Relaxed crystal structures

Bi2O2Se (P-3m1), relaxed in r2SCAN+D4:
{"group": "P-3m1", "cell": {"a": 3.989, "c": 6.974}, "sites": [["Bi", "2d", "1/3", "2/3", 0.2862], ["Se", "1a", 0, 0, 0], ["O", "2d", "1/3", "2/3", 0.6179]]}

Bi2O2Se (P-3), relaxed in r2SCAN+D4:
{"group": "P-3", "cell": {"a": 7.111, "c": 7.008}, "sites": [["Bi", "6g", 0.3381, 0.9797, 0.2851], ["O", "6g", 0.3899, 0.0713, 0.6052], ["Se", "1a", 0, 0, 0], ["Se", "2d", "1/3", "2/3", 0.0132]]}

Bi2O2Se (Pnma), relaxed in r2SCAN+D4:
{"group": "Pnma", "cell": {"a": 9.915, "b": 3.826, "c": 10.522}, "sites": [["Bi", "4c", 0.509, 0.25, 0.6446], ["Bi", "4c", 0.3493, 0.25, 0.0267], ["Se", "4c", 0.272, 0.25, 0.308], ["O", "4c", 0.0452, 0.25, 0.5865], ["O", "4c", 0.0873, 0.25, 0.0466]]}

Bi2O2Se (C2/m), relaxed in r2SCAN+D4:
{"group": "C2/m", "cell": {"a": 12.959, "b": 3.873, "c": 9.424, "beta": 116.97}, "sites": [["Bi", "4i", 0.4836, 0, 0.2936], ["Bi", "4i", 0.1572, 0, 0.0779], ["Se", "4i", 0.8438, 0, 0.3585], ["O", "4i", 0.0098, 0, 0.155], ["O", "4i", 0.3437, 0, 0.0514]]}

La2O2Se (C2/m), relaxed in r2SCAN+D4:
{"group": "C2/m", "cell": {"a": 12.974, "b": 4.08, "c": 9.659, "beta": 124.49}, "sites": [["La", "4i", 0.5528, 0, 0.3224], ["La", "4i", 0.1689, 0, 0.0725], ["Se", "4i", 0.8244, 0, 0.371], ["O", "4i", 0.0443, 0, 0.1873], ["O", "4i", 0.3559, 0, 0.0719]]}

Bi2O2Se (R-3), relaxed in r2SCAN+D4:
{"group": "R-3", "cell": {"a": 7.285, "c": 20.599}, "sites": [["Bi", "18f", 0.0233, 0.375, 0.4275], ["O", "18f", 0.0143, 0.2638, 0.2006], ["Se", "3a", 0, 0, 0], ["Se", "6c", 0, 0, 0.3346]]}

Bi2O2S (Amm2), relaxed in r2SCAN+D4:
{"group": "Amm2", "cell": {"a": 3.926, "b": 3.86, "c": 12.52}, "sites": [["Bi", "2a", 0, 0, 0.1015], ["Bi", "2b", 0.5, 0, 0.3996], ["S", "2b", 0.5, 0, 0.7074], ["O", "2b", 0.5, 0, -0.0062], ["O", "2a", 0, 0, 0.4866]]}

Bi2O2S (P-3m1), relaxed in r2SCAN+rVV10:
{"group": "P-3m1", "cell": {"a": 3.947, "c": 6.776}, "sites": [["Bi", "2d", "1/3", "2/3", 0.2783], ["S", "1a", 0, 0, 0], ["O", "2d", "1/3", "2/3", 0.6207]]}
